Relaxed point defects in Li5NbO5 (C2/m)

Each is one defect in a periodic cell, named by the atoms that it adds and removes. Nearby atoms may have rearranged, and its site needn't be the most stable one. Unless it was free, the lattice is the bulk crystal's, which may come from another functional.

O in place of one Li atom (Li39Nb8O41, charge -1), loosely relaxed in r2SCAN:
88
Lattice="9.6723 0 0.0065 1.8645 8.0203 -5.4784 -1.8645 8.0203 5.4784" pbc="T T T"
Li 4.335 7.993 -4.585
O 9.622 7.985 -4.501
O 2.601 8.005 -3.787
O 7.546 5.841 -3.729
O 7.501 10.078 -3.703
Li 7.919 7.943 -3.558
Li 3.056 6.055 -3.46
Li 2.978 9.98 -3.478
O 6.068 7.949 -3.097
Nb 5.767 6.021 -2.773
O 0.942 10.025 -2.765
Nb 0.947 4.003 -2.727
O 0.971 5.992 -2.724
Nb 0.965 8.004 -2.725
Nb 5.782 9.906 -2.739
Li 3.679 3.973 -1.961
Li 8.479 5.998 -2.002
Li 8.492 10.005 -2.002
Li 3.613 12.174 -1.98
O 8.854 3.991 -1.769
O 4.066 5.881 -1.802
O 8.812 8.004 -1.831
O 8.834 12.027 -1.791
O 3.926 10.327 -1.675
O 4.347 8.922 -1.556
O 6.704 1.996 -0.964
O 1.872 3.977 -0.965
O 6.702 6.059 -1.004
O 6.734 10.053 -1.01
O 1.83 12.034 -0.979
O 6.703 13.991 -1
Li 7.155 4.001 -0.871
Li 2.393 6.083 -0.887
O 1.681 8.03 -0.922
Li 7.193 8.002 -0.861
Li 2.32 1.977 -0.814
Li 2.235 9.99 -0.804
Li 7.17 12.006 -0.849
Li 2.311 14.048 -0.84
Li 4.841 6.109 -0.051
Li 4.859 1.985 0.009
Li 0.007 4.011 -0.004
Li 9.613 8.006 -0.013
Li 4.829 9.917 0.046
Li 9.664 12.019 0.014
Li 4.85 13.993 -0.004
Li 9.556 16.012 0.004
Li 7.33 6.022 0.83
Li 2.493 8.018 0.817
Li 7.346 10.012 0.845
Li 7.331 13.992 0.834
Li 7.331 1.968 0.858
Li 2.506 3.994 0.877
Li 2.499 12.011 0.854
O 7.794 4.017 0.97
O 2.961 6.05 0.961
O 7.812 8.02 0.976
O 2.944 9.99 1.004
O 7.842 11.992 0.98
O 2.93 13.989 0.972
O 2.868 1.979 1.062
O 0.81 4.041 1.781
O 5.66 6.024 1.758
O 0.815 8.014 1.797
O 5.668 9.982 1.784
O 0.831 11.977 1.795
Li 1.173 6.046 1.943
Li 5.982 4.007 1.954
Li 6.003 8.008 1.974
Li 1.179 9.997 2.001
Li 6.009 11.978 1.97
O 3.887 3.991 2.664
Nb 8.718 4.009 2.733
Nb 3.907 5.955 2.713
O 8.717 6.013 2.745
Nb 3.906 10.011 2.75
O 3.943 11.99 2.729
Nb -0.934 8.018 2.753
O 3.921 8.001 2.777
O 8.723 10.007 2.777
Li 6.622 6.008 3.494
Li 1.814 7.998 3.515
Li 6.633 10.006 3.514
O 2.139 6.023 3.691
O 6.962 7.999 3.696
O 2.149 10.001 3.742
O 0.003 8.005 4.497
Li 5.264 7.988 4.613

O in place of one Li atom (Li39Nb8O41, charge -3), loosely relaxed in r2SCAN:
88
Lattice="9.6723 0 0.0065 1.8645 8.0203 -5.4784 -1.8645 8.0203 5.4784" pbc="T T T"
Li 4.196 7.972 -4.704
O 9.508 7.996 -4.382
O 7.491 6.016 -3.666
O 7.507 10.015 -3.658
O 2.707 7.998 -3.584
Li 2.938 6.006 -3.467
Li 2.944 9.966 -3.5
Li 7.853 8.013 -3.4
O 5.757 3.999 -2.701
O 0.924 5.979 -2.716
Nb 5.749 6.031 -2.706
Nb 10.606 7.928 -2.75
O 5.808 8.013 -2.652
Nb 5.75 10.025 -2.708
O 10.587 10.008 -2.733
O 5.758 12.006 -2.73
Nb 10.593 12.064 -2.707
Li 3.624 4.043 -1.968
Li 3.634 11.992 -1.971
Li 8.575 6.006 -1.938
Li 3.611 8.016 -1.904
Li 8.556 9.985 -1.937
O 8.831 4.106 -1.78
O 3.997 10.011 -1.756
O 4.009 6.037 -1.743
O 8.837 8.019 -1.702
O 8.832 11.984 -1.72
O 1.942 4.095 -0.997
O 1.888 11.976 -0.961
O 6.67 1.96 -0.929
Li 2.273 6.008 -0.87
O 6.667 5.975 -0.934
O 1.862 8.027 -0.943
Li 2.282 9.988 -0.866
O 6.664 10.029 -0.935
Li 2.285 14.027 -0.887
O 6.69 14.028 -0.947
Li 2.325 1.957 -0.76
Li 7.204 4.042 -0.804
Li 7.193 7.956 -0.782
Li 7.178 12.048 -0.782
Li 0.095 3.766 -0.085
Li 4.848 1.943 0.022
Li 4.828 5.968 0.029
Li 4.815 10.02 0.034
Li 4.819 14.033 0.031
Li 9.566 8.132 0.138
Li 9.576 11.855 0.131
Li 2.484 4.031 0.847
Li 7.353 9.969 0.819
Li 7.371 1.957 0.947
Li 7.379 6.001 0.926
Li 2.435 7.937 0.852
Li 2.457 12.063 0.859
Li 7.356 14.022 0.942
O 2.97 1.953 1.009
O 7.76 3.97 1.023
O 2.989 5.986 0.993
O 7.756 7.898 1.038
O 3.001 10.021 0.987
O 2.966 14.03 1.002
O 7.732 12.107 1.054
O 9.07 10.008 1.655
O 0.816 3.971 1.776
O 5.646 5.94 1.806
O 0.82 7.886 1.814
O 5.666 10.009 1.831
O 0.833 12.118 1.835
Li 1.251 9.969 1.851
Li 6.008 3.976 2.027
Li 1.075 6.002 2.003
Li 6.063 7.952 1.953
Li 6.043 12.061 2.027
O 3.852 8.001 2.732
O -0.945 5.99 2.805
Nb 3.901 6.02 2.764
Nb -0.95 8.285 2.841
Nb 3.904 10.032 2.766
Nb -0.934 11.73 2.769
Li 1.798 7.958 3.447
Li 6.723 6.021 3.533
O 6.931 7.929 3.599
O 2.161 5.921 3.723
Li 6.556 9.932 3.71
O 2.141 10.02 3.694
O -1.271 10.042 3.925
O 0.183 7.929 4.405
Li 5.441 7.945 4.737

O in place of one Li atom (Li39Nb8O41, charge +2, atomic moments summing to 0.9 μB), loosely relaxed in r2SCAN:
88
Lattice="9.6723 0 0.0065 1.8645 8.0203 -5.4784 -1.8645 8.0203 5.4784" pbc="T T T"
O 9.849 8.021 -4.862
Li 4.279 8.02 -4.668
O 7.52 6.078 -3.717
O 7.52 9.962 -3.715
Li 3.025 6.019 -3.542
O 2.738 8.018 -3.542
Li 3.024 10.021 -3.543
Li 7.666 8.02 -3.371
O 10.551 6.058 -2.881
O 10.554 9.984 -2.881
Nb 5.758 6.022 -2.742
O 5.759 8.021 -2.708
Nb 5.758 10.019 -2.741
Nb 1.087 8.019 -2.575
Li 3.635 4.019 -1.964
Li 8.5 6.044 -2.004
Li 8.499 9.998 -2.003
Li 3.635 12.022 -1.964
Li 3.813 8.02 -1.94
O 8.843 4.061 -1.79
O 4.024 5.998 -1.776
O 8.876 8.021 -1.836
O 4.023 10.043 -1.777
O 8.843 11.98 -1.79
O 6.72 2.002 -0.961
O 1.852 4.066 -0.991
O 6.705 6.037 -0.977
O 6.703 10.005 -0.977
O 1.851 11.977 -0.992
O 6.72 14.038 -0.962
Li 2.312 2.014 -0.858
Li 7.166 4.076 -0.858
O 1.87 8.02 -0.882
Li 7.166 11.965 -0.858
Li 2.312 14.028 -0.858
Li 2.404 5.957 -0.799
Li 7.157 8.021 -0.843
Li 2.403 10.084 -0.799
Li 4.794 2.021 0.013
Li 9.662 4.047 -0.003
Li 4.885 5.987 -0.004
Li 9.587 8.02 -0.003
Li 4.884 10.054 -0.004
Li 9.662 11.995 -0.003
Li 4.794 14.019 0.013
Li 2.492 3.988 0.843
Li 2.492 12.053 0.842
Li 7.325 2.147 0.854
Li 7.341 6.033 0.872
Li 2.607 8.021 0.916
Li 7.341 10.008 0.872
Li 7.326 13.894 0.853
O 2.948 2.013 0.978
O 7.785 4.062 0.982
O 2.994 6.02 0.99
O 2.995 10.021 0.989
O 7.786 11.979 0.981
O 2.947 14.027 0.978
O 7.794 8.021 1.058
O 0.863 8.021 1.738
O 0.803 4.042 1.782
O 5.674 6.059 1.807
Li 5.932 8.02 1.805
O 5.674 9.982 1.808
O 0.804 11.998 1.782
Li 5.989 4.004 1.97
Li 1.244 5.958 1.952
Li 1.245 10.083 1.952
Li 5.99 12.036 1.97
O 3.967 4.003 2.725
Nb 8.727 4.005 2.737
Nb 3.911 5.985 2.747
Nb -0.745 8.02 2.713
Nb 3.911 10.055 2.747
O 3.968 12.037 2.726
Nb 8.728 12.038 2.737
O 8.655 6.046 2.841
O 3.89 8.02 2.787
O 8.654 9.995 2.84
Li 6.632 5.9 3.523
Li 1.909 8.021 3.537
Li 6.631 10.141 3.523
O 2.157 5.985 3.691
O 2.156 10.057 3.691
O 6.872 8.02 3.957
O 0.131 8.022 4.423
Li 4.922 8.019 4.47
O 7.231 8.03 5.303

O in place of one Li atom (Li39Nb8O41, charge -2, atomic moments summing to 0.9 μB), loosely relaxed in r2SCAN:
88
Lattice="9.6723 0 0.0065 1.8645 8.0203 -5.4784 -1.8645 8.0203 5.4784" pbc="T T T"
Li 4.235 7.971 -4.641
O 9.52 8.001 -4.386
O 7.484 6.015 -3.661
O 7.505 10.011 -3.656
O 2.706 7.995 -3.573
Li 2.933 5.995 -3.471
Li 2.944 9.975 -3.497
Li 7.853 8.01 -3.415
Nb 10.602 7.921 -2.765
O 5.783 3.998 -2.656
Nb 5.743 6.017 -2.702
O 10.602 5.959 -2.746
O 5.772 8.011 -2.695
Nb 5.747 10.022 -2.714
O 10.592 10.011 -2.732
O 5.8 12.012 -2.704
Nb 10.586 12.054 -2.708
Li 3.636 11.997 -1.96
Li 3.601 4.017 -1.947
Li 8.546 6.021 -1.932
Li 3.604 8.014 -1.894
Li 8.549 9.982 -1.936
O 8.817 4.104 -1.766
O 3.991 10.022 -1.757
O 4.002 6.014 -1.74
O 8.849 8.011 -1.707
O 8.831 11.988 -1.728
O 1.895 4.12 -1
O 1.866 11.994 -0.959
O 6.688 1.948 -0.927
Li 2.279 6.015 -0.854
O 6.676 6.027 -0.92
O 1.845 8.018 -0.931
Li 2.278 9.985 -0.865
O 6.653 10.01 -0.941
O 6.712 14.041 -0.945
Li 2.332 1.982 -0.753
Li 7.17 4.032 -0.815
Li 7.191 8.004 -0.824
Li 7.158 12.066 -0.82
Li 2.312 14.003 -0.848
Li 4.85 1.95 0.031
Li 0.057 3.855 -0.048
Li 4.83 5.984 0.035
Li 4.788 10.023 0.034
Li 4.844 14.025 0.034
Li 0.008 8.167 0.093
Li 9.566 11.807 0.096
Li 2.47 4.034 0.843
Li 7.273 10.113 0.799
Li 7.364 1.958 0.942
Li 7.387 5.942 0.922
Li 2.467 7.925 0.869
Li 2.446 12.027 0.861
Li 7.355 14.02 0.943
O 2.956 1.992 1.007
O 7.763 3.976 1.012
O 2.997 5.976 1.003
O 7.802 8.004 1.018
O 2.989 10.028 0.997
O 2.937 13.99 1.025
O 7.697 12.089 1.059
O 9.036 9.891 1.471
O 0.81 3.984 1.788
O 5.669 5.985 1.802
O 5.655 10.014 1.836
O 0.786 12.005 1.832
O 0.846 7.869 1.858
Li 1.25 9.908 1.851
Li 6 3.974 2.026
Li 1.105 5.989 2.014
Li 6.032 8.006 1.974
Li 5.993 12.068 2.047
O 3.858 8 2.732
Nb 3.92 6.003 2.773
O 8.706 6.012 2.769
Nb 3.902 10.022 2.786
Nb 8.693 11.767 2.769
Nb -0.89 8.232 2.902
Li 6.726 6.021 3.53
Li 1.842 7.939 3.485
O 6.97 7.926 3.586
O 2.176 5.926 3.738
Li 6.58 9.928 3.701
O 2.134 10.019 3.703
O -1.207 10.036 3.813
O 0.205 7.92 4.457
Li 5.459 7.939 4.733

O in place of one Nb atom (Li40Nb7O41, charge +1, atomic moments summing to 1.6 μB), loosely relaxed in r2SCAN:
88
Lattice="9.6723 0 0.0065 1.8645 8.0203 -5.4784 -1.8645 8.0203 5.4784" pbc="T T T"
Li 4.539 7.993 -4.681
O 9.998 7.564 -4.415
O 7.536 6.069 -3.69
O 2.516 7.776 -3.703
O 7.516 9.942 -3.703
Li 3.111 5.893 -3.49
Li 2.905 10.041 -3.498
Li 7.974 8.01 -3.437
O 1.13 7.558 -3.247
O 10.534 10.015 -2.915
O 5.651 8.032 -2.802
Nb 5.731 10.04 -2.759
Nb 10.57 11.873 -2.766
Nb 5.779 6.044 -2.719
O 5.851 4.033 -2.626
O 1.085 6.24 -2.607
Li 8.562 9.986 -2
Li 3.601 12.035 -1.987
Li 3.649 4.038 -1.922
Li 8.554 6.1 -1.945
Li 3.58 8.029 -1.934
O 8.875 4.129 -1.8
O 4.025 6.012 -1.766
O 3.971 10.033 -1.813
O 8.824 12.032 -1.793
O 8.792 8.048 -1.631
O 1.841 4.143 -1.022
O 6.718 6.138 -0.977
O 6.638 10.018 -0.981
O 1.83 12.01 -1.007
O 6.681 14.066 -0.979
O 6.745 1.935 -0.939
Li 2.311 1.973 -0.854
Li 7.174 4.081 -0.867
Li 2.312 6.108 -0.856
Li 2.305 10.036 -0.855
Li 7.162 12.001 -0.884
Li 2.312 13.991 -0.859
O 1.952 8.107 -0.791
Li 7.017 8.081 -0.756
Li 4.866 1.992 0.007
Li 9.649 4.13 -0.002
Li 4.813 6.044 0.014
Li 0.15 8.09 -0.035
Li 4.795 10.06 0.001
Li 9.679 12.067 -0.036
Li 4.81 14.024 0.003
Li 2.459 4.03 0.824
Li 7.303 10.043 0.827
Li 2.479 12.025 0.8
Li 7.261 13.881 0.783
Li 7.379 2.126 0.902
Li 7.338 6.021 0.86
O 2.898 1.992 0.97
O 7.757 4.081 0.956
O 2.956 6.059 0.984
O 7.798 8.094 0.989
O 2.994 10.05 1.009
O 7.809 12.062 0.994
O 2.975 14 0.99
Li 2.615 8.038 1.089
O 0.8 4.038 1.759
O 5.645 6.054 1.784
O 0.843 8.072 1.814
O 5.666 10.051 1.811
O 0.816 12.035 1.78
Li 5.988 4.035 1.966
Li 1.152 5.994 1.972
Li 6.019 8.042 1.972
Li 1.224 10.034 1.976
Li 5.995 12.066 2.013
O 3.933 4.011 2.688
Nb 3.886 6.002 2.733
O 8.733 6.016 2.71
Nb -0.925 7.91 2.716
Nb 8.743 11.904 2.73
O 3.893 8.033 2.756
O -0.939 10.032 2.83
Nb 3.923 10.065 2.777
Li 6.634 5.99 3.507
Li 1.781 8.028 3.546
Li 6.649 10.003 3.541
O 2.137 6.006 3.696
O 6.989 8.027 3.702
O 2.156 10.062 3.727
Li 5.22 8.002 4.406
O -0.015 8.008 4.522
Li -1.782 7.952 5.367

O in place of one Nb atom (Li40Nb7O41, charge -1, atomic moments summing to 1.8 μB), loosely relaxed in r2SCAN:
88
Lattice="9.6723 0 0.0065 1.8645 8.0203 -5.4784 -1.8645 8.0203 5.4784" pbc="T T T"
Li 4.503 8.019 -4.694
O 10.004 8.011 -4.53
O 2.509 8.016 -3.843
O 7.541 6.067 -3.677
O 7.542 9.971 -3.676
Li 2.953 5.926 -3.48
Li 2.952 10.113 -3.482
Li 8.021 8.019 -3.362
O 10.828 8.015 -3.435
O 5.693 8.02 -2.767
O 0.946 10.118 -2.768
O 5.807 4.015 -2.699
Nb 10.591 4.058 -2.721
O 0.951 5.92 -2.75
Nb 5.763 6.031 -2.716
Nb 5.764 10.009 -2.715
O 5.806 12.024 -2.702
Nb 10.59 11.987 -2.722
Li 3.621 3.998 -1.954
Li 8.704 6.138 -1.992
Li 3.472 8.021 -1.964
Li 8.704 9.901 -1.994
Li 3.62 12.041 -1.955
O 8.827 3.979 -1.76
O 3.973 6.011 -1.807
O 3.973 10.031 -1.807
O 8.828 12.059 -1.761
O 8.808 8.02 -1.649
O 1.861 3.957 -0.968
O 6.629 6.045 -0.952
O 6.627 9.997 -0.95
O 1.861 12.077 -0.969
O 6.698 1.946 -0.944
Li 2.311 1.997 -0.859
Li 7.165 4.046 -0.853
Li 2.232 6.082 -0.922
Li 2.236 9.961 -0.918
Li 7.166 11.995 -0.852
Li 2.309 14.042 -0.861
O 6.699 14.093 -0.946
O 1.949 8.023 -0.844
Li 7.17 8.021 -0.783
Li 0.209 8.02 -0.161
Li 4.855 1.98 0.019
Li 9.653 4.031 0.012
Li 4.781 6.025 -0.003
Li 4.782 10.016 -0.002
Li 9.653 12.01 0.012
Li 4.854 14.058 0.018
Li 2.475 4.006 0.829
Li 2.473 12.033 0.83
Li 7.381 2.114 0.894
Li 7.326 6.006 0.863
Li 7.327 10.034 0.865
Li 7.379 13.927 0.89
O 2.955 1.991 0.99
O 7.765 4.055 0.974
O 2.975 6 0.992
Li 2.541 8.02 0.951
O 7.699 8.019 1.012
O 2.975 10.04 0.993
O 7.766 11.989 0.976
O 2.954 14.047 0.989
O 0.83 4.061 1.775
O 5.644 6.01 1.795
O 0.838 8.019 1.777
O 5.644 10.029 1.797
O 0.828 11.979 1.776
Li 6.006 4.006 2.007
Li 1.143 6.008 1.976
Li 5.99 8.02 1.975
Li 1.143 10.031 1.976
Li 6.006 12.034 2.008
Nb 3.898 5.998 2.744
O 8.736 6.048 2.726
O 3.908 8.02 2.726
Nb 8.733 8.018 2.657
Nb 3.898 10.041 2.746
O 8.736 9.994 2.722
Li 6.66 6.021 3.504
Li 1.758 8.02 3.52
Li 6.659 10.019 3.505
O 2.15 6.021 3.714
O 6.969 8.021 3.682
O 2.15 10.019 3.714
Li 5.248 8.02 4.439
O 0.006 8.021 4.495
Li -1.73 8.019 5.248

O in place of one Nb atom (Li40Nb7O41, charge -3), loosely relaxed in r2SCAN:
88
Lattice="9.6723 0 0.0065 1.8645 8.0203 -5.4784 -1.8645 8.0203 5.4784" pbc="T T T"
Li 4.356 7.988 -4.717
O 9.925 8.195 -4.635
O 2.597 8.276 -3.955
O 10.975 7.566 -3.826
O 7.513 6.103 -3.68
O 7.531 9.978 -3.662
Li 2.949 5.979 -3.377
Li 8.154 8.059 -3.419
Li 2.842 10.082 -3.355
O 5.888 4.017 -2.686
Nb 5.782 6.066 -2.656
Nb 5.786 10.043 -2.671
Nb 10.551 11.937 -2.659
O 5.861 12.037 -2.71
Nb 10.547 4.085 -2.608
O 5.593 8.03 -2.53
O 0.954 10.065 -2.524
O 0.926 5.896 -2.198
Li 3.675 8.136 -1.996
Li 3.55 3.943 -1.893
Li 0.845 8.043 -1.877
Li 8.624 9.857 -1.886
Li 3.573 12.088 -1.928
O 4.016 5.836 -1.772
Li 8.642 6.235 -1.834
O 4.011 10.205 -1.782
O 8.787 3.844 -1.723
O 8.708 8.046 -1.743
O 8.809 12.107 -1.719
O 6.658 14.112 -0.951
O 6.655 1.891 -0.931
O 1.812 3.675 -0.912
O 6.674 5.964 -0.919
O 6.66 10.076 -0.904
O 1.816 12.201 -0.925
Li 2.292 14.094 -0.857
Li 2.349 1.874 -0.801
Li 7.14 3.982 -0.832
Li 2.325 6.243 -0.824
Li 7.211 8.045 -0.805
O 2.38 8.064 -0.838
Li 2.31 9.904 -0.835
Li 7.148 12.055 -0.82
Li 4.848 1.924 0.046
Li 4.771 6.017 0.005
Li 4.769 10.006 0.006
Li 4.8 14.084 0.038
Li 9.607 3.923 0.066
Li 9.588 12.099 0.089
Li 7.292 14.02 0.842
Li 7.373 2.044 0.918
Li 2.422 3.915 0.859
Li 7.349 5.985 0.898
Li 2.494 8.068 0.914
Li 7.358 10.026 0.909
Li 2.413 12.109 0.871
O 3.011 1.892 1.027
O 7.748 3.947 1.014
O 2.93 5.858 1.011
O 7.587 7.99 1.004
O 2.915 10.179 1.036
O 7.756 12.156 1.045
O 2.946 14.094 1.029
O 0.776 3.995 1.815
O 5.623 5.996 1.781
O 0.863 8.008 1.834
O 5.625 10.014 1.781
O 0.766 12.082 1.84
Li 1.091 5.992 1.938
Li 5.985 3.994 2.038
Li 5.953 8.011 1.976
Li 1.078 10.042 1.964
Li 5.991 12.054 2.046
Nb 8.741 8.006 2.536
O 8.706 6.019 2.607
O 3.874 8.022 2.615
O 8.702 9.996 2.551
Nb 3.869 6.019 2.717
Nb 3.882 10.076 2.739
Li 6.674 6.052 3.463
Li 1.734 8.009 3.513
Li 6.642 9.952 3.474
O 6.982 8.008 3.639
O 2.137 6.012 3.728
O 2.15 10.002 3.73
O -0.007 8.005 4.437
Li 5.357 8.001 4.532
Li -1.732 8.109 5.2

O in place of one Nb atom (Li40Nb7O41, charge -5), loosely relaxed in r2SCAN:
88
Lattice="9.6723 0 0.0065 1.8645 8.0203 -5.4784 -1.8645 8.0203 5.4784" pbc="T T T"
O 7.472 8.021 -5.23
O 8.916 8.021 -4.71
Li 4.39 8.021 -4.592
O 2.718 8.021 -3.801
O 7.542 5.823 -3.556
O 7.542 10.214 -3.555
Li 2.885 6.2 -3.423
Li 2.886 9.842 -3.424
Li 7.787 8.023 -3.313
O 10.594 6.004 -2.78
O 10.6 10.038 -2.768
O 5.686 4.004 -2.702
Nb 0.977 4.13 -2.699
Nb 5.785 6.021 -2.683
O 5.762 8.018 -2.662
Nb 5.784 10.021 -2.682
Nb 0.978 11.91 -2.698
O 5.687 12.037 -2.698
Li 0.957 8.019 -2.259
Li 3.545 8.021 -2.06
Li 8.709 6.213 -1.959
Li 8.71 9.827 -1.957
Li 3.691 4.008 -1.945
Li 3.692 12.033 -1.945
O 4.017 5.934 -1.766
O 8.754 8.019 -1.757
O 4.016 10.105 -1.767
O 8.911 3.984 -1.7
O 8.911 12.056 -1.7
O 6.801 2.154 -0.983
O 6.8 13.884 -0.982
O 1.909 3.974 -0.936
O 6.636 5.984 -0.88
O 6.636 10.053 -0.88
O 1.911 12.075 -0.935
Li 2.374 1.98 -0.805
Li 7.245 4.063 -0.781
Li 2.372 6.19 -0.795
O 2.233 8.017 -0.844
Li 2.367 9.845 -0.801
Li 7.246 11.976 -0.779
Li 2.377 14.062 -0.801
Li 7.315 8.021 -0.725
Li 0.052 4.034 0.047
Li 4.823 6.045 0.035
Li 4.818 9.992 0.034
Li 0.054 12.008 0.047
Li 4.961 1.764 0.108
Li 4.967 14.277 0.108
Li 7.327 1.944 0.947
Li 2.545 3.975 0.905
Li 7.376 6.036 0.92
Li 2.501 8.021 0.896
Li 7.375 9.999 0.918
Li 2.545 12.065 0.907
O 3.046 1.99 1.012
O 7.844 4.065 1.026
O 3.015 5.949 1.045
O 3.013 10.086 1.044
O 7.844 11.967 1.027
O 3.045 14.05 1.014
Li 7.331 14.099 0.953
O 7.65 8.019 1.131
O 0.867 4.034 1.808
O 5.692 5.986 1.838
O 5.692 10.051 1.836
O 0.867 12.004 1.809
O 0.919 8.017 1.93
Li 6.096 4.045 2.045
Li 1.18 6.037 2.002
Li 1.178 10.002 2.002
Li 6.095 11.993 2.045
Li 6.013 8.02 2.087
O -0.901 6.032 2.744
Nb -0.86 8.02 2.694
O -0.894 10.007 2.747
Nb 3.935 5.989 2.806
O 4.031 8.021 2.755
Nb 3.933 10.056 2.805
Li 6.726 6.021 3.562
Li 6.726 10.019 3.562
Li 1.84 8.019 3.654
O 2.19 6.05 3.752
O 7.033 8.021 3.828
O 2.189 9.988 3.751
O 0.076 8.02 4.519
Li 5.198 8.02 4.468
Li -1.607 8.02 5.457

O in place of one Nb atom (Li40Nb7O41, charge -2, atomic moments summing to 0.8 μB), loosely relaxed in r2SCAN:
88
Lattice="9.6723 0 0.0065 1.8645 8.0203 -5.4784 -1.8645 8.0203 5.4784" pbc="T T T"
Li 4.364 7.994 -4.737
O 9.902 8.181 -4.618
O 2.604 8.274 -3.955
O 11.006 7.507 -3.934
O 7.532 6.142 -3.649
O 7.543 9.938 -3.628
Li 2.976 5.972 -3.421
Li 8.099 8.049 -3.428
Li 2.838 10.075 -3.361
O 5.862 4.027 -2.686
Nb 5.771 6.057 -2.659
Nb 5.766 10.038 -2.672
Nb 10.561 11.932 -2.659
O 5.827 12.024 -2.719
Nb 10.557 4.088 -2.607
O 5.631 8.023 -2.496
O 0.926 10.059 -2.542
O 0.886 5.913 -2.223
Li 0.854 8.053 -2.083
Li 3.649 8.088 -1.99
Li 3.569 3.967 -1.896
Li 8.599 9.937 -1.862
Li 3.591 12.069 -1.926
O 3.986 5.924 -1.766
Li 8.609 6.15 -1.819
O 3.989 10.129 -1.761
O 8.785 3.866 -1.712
O 8.718 8.049 -1.685
O 8.801 12.098 -1.715
O 6.66 14.105 -0.952
O 6.657 1.902 -0.927
O 1.838 3.733 -0.908
O 6.669 5.959 -0.917
O 6.659 10.088 -0.907
O 1.833 12.166 -0.923
Li 2.297 14.08 -0.865
Li 2.343 1.899 -0.813
Li 7.141 3.974 -0.81
Li 2.275 6.178 -0.823
Li 7.107 8.047 -0.803
O 2.232 8.07 -0.846
Li 2.266 9.968 -0.828
Li 7.147 12.062 -0.803
Li 4.857 1.916 0.048
Li 4.78 5.979 0.022
Li 4.787 10.05 0.026
Li 4.812 14.093 0.034
Li 9.619 3.921 0.069
Li 9.598 12.106 0.087
Li 7.3 14.019 0.843
Li 7.387 2.041 0.933
Li 2.446 3.93 0.87
Li 7.354 5.977 0.904
Li 2.522 8.069 0.938
Li 7.36 10.047 0.914
Li 2.437 12.097 0.874
O 3.016 1.892 1.029
O 7.752 3.946 1.028
O 2.937 5.894 1.009
O 7.612 7.996 0.982
O 2.932 10.153 1.032
O 2.967 14.099 1.033
O 7.762 12.156 1.054
O 0.795 3.98 1.819
O 5.628 5.985 1.791
O 0.88 8.012 1.818
O 5.63 10.028 1.796
O 0.782 12.093 1.839
Li 1.094 5.985 1.944
Li 5.989 3.995 2.039
Li 5.962 8.015 1.974
Li 1.085 10.054 1.97
Li 6.001 12.047 2.052
Nb 8.757 8.015 2.529
O 8.713 6.012 2.618
O 3.871 8.023 2.623
O 8.707 9.999 2.566
Nb 3.875 6.03 2.73
Nb 3.885 10.063 2.756
Li 6.683 6.051 3.47
Li 1.739 8.013 3.516
Li 6.662 9.96 3.478
O 6.989 8.009 3.63
O 2.139 6.007 3.72
O 2.149 10.011 3.729
O 0.004 8.004 4.423
Li 5.363 8.006 4.534
Li -1.71 8.104 5.184

O in place of one Nb atom (Li40Nb7O41, charge -4, atomic moments summing to 0.8 μB), loosely relaxed in r2SCAN:
88
Lattice="9.6723 0 0.0065 1.8645 8.0203 -5.4784 -1.8645 8.0203 5.4784" pbc="T T T"
O 7.522 8.02 -5.201
O 8.943 8.02 -4.672
Li 4.38 8.02 -4.587
O 2.704 8.021 -3.784
O 7.544 5.845 -3.541
O 7.544 10.194 -3.539
Li 2.896 6.181 -3.448
Li 2.896 9.86 -3.448
Li 7.725 8.022 -3.339
O 10.581 6.002 -2.816
O 10.583 10.037 -2.813
O 5.656 4.012 -2.685
Nb 0.983 4.128 -2.707
Nb 5.773 6.017 -2.679
O 5.826 8.02 -2.669
Nb 5.773 10.023 -2.679
Nb 0.983 11.913 -2.708
O 5.658 12.026 -2.684
Li 1.014 8.019 -2.537
Li 3.488 8.02 -2.057
Li 8.707 6.135 -1.965
Li 8.708 9.903 -1.964
Li 3.691 4.028 -1.93
Li 3.691 12.013 -1.93
O 8.837 8.018 -1.76
O 8.914 4.007 -1.702
O 3.998 6.017 -1.739
O 3.998 10.024 -1.74
O 8.915 12.035 -1.702
O 6.81 2.157 -0.983
O 6.811 13.883 -0.982
O 1.917 4.011 -0.934
O 6.664 6.012 -0.887
O 2.009 8.018 -0.88
O 6.663 10.027 -0.888
O 1.917 12.031 -0.935
Li 2.372 1.988 -0.803
Li 7.25 4.069 -0.779
Li 2.324 6.135 -0.797
Li 2.322 9.902 -0.799
Li 7.251 11.97 -0.779
Li 2.373 14.052 -0.802
Li 7.278 8.019 -0.729
Li 0.063 4.036 0.045
Li 0.063 12.004 0.045
Li 4.97 1.762 0.115
Li 4.84 6.033 0.051
Li 4.838 10.006 0.051
Li 4.971 14.278 0.114
Li 7.343 1.964 0.949
Li 2.549 3.996 0.909
Li 7.379 6.034 0.925
Li 2.468 8.019 0.89
Li 7.378 10.004 0.924
Li 2.549 12.043 0.909
O 3.033 1.993 1.025
O 7.843 4.078 1.024
O 3.017 6.002 1.04
O 3.016 10.034 1.04
O 7.843 11.958 1.025
O 3.032 14.047 1.025
Li 7.344 14.077 0.951
O 7.679 8.019 1.111
O 0.877 4.032 1.815
O 5.694 5.978 1.841
O 5.693 10.061 1.841
O 0.877 12.005 1.816
O 0.923 8.017 1.931
Li 6.098 4.04 2.043
Li 1.184 6.033 2.023
Li 1.184 10.004 2.023
Li 6.098 12 2.042
Li 6.028 8.02 2.084
Nb -0.854 8.017 2.702
O -0.892 6.027 2.768
Nb 3.937 5.996 2.818
O 4.046 8.021 2.788
O -0.889 10.011 2.77
Nb 3.935 10.046 2.817
Li 6.737 6.01 3.565
Li 6.737 10.031 3.565
Li 1.835 8.019 3.66
O 2.197 6.047 3.768
O 7.039 8.021 3.823
O 2.196 9.992 3.768
O 0.071 8.02 4.528
Li 5.228 8.021 4.484
Li -1.613 8.02 5.462
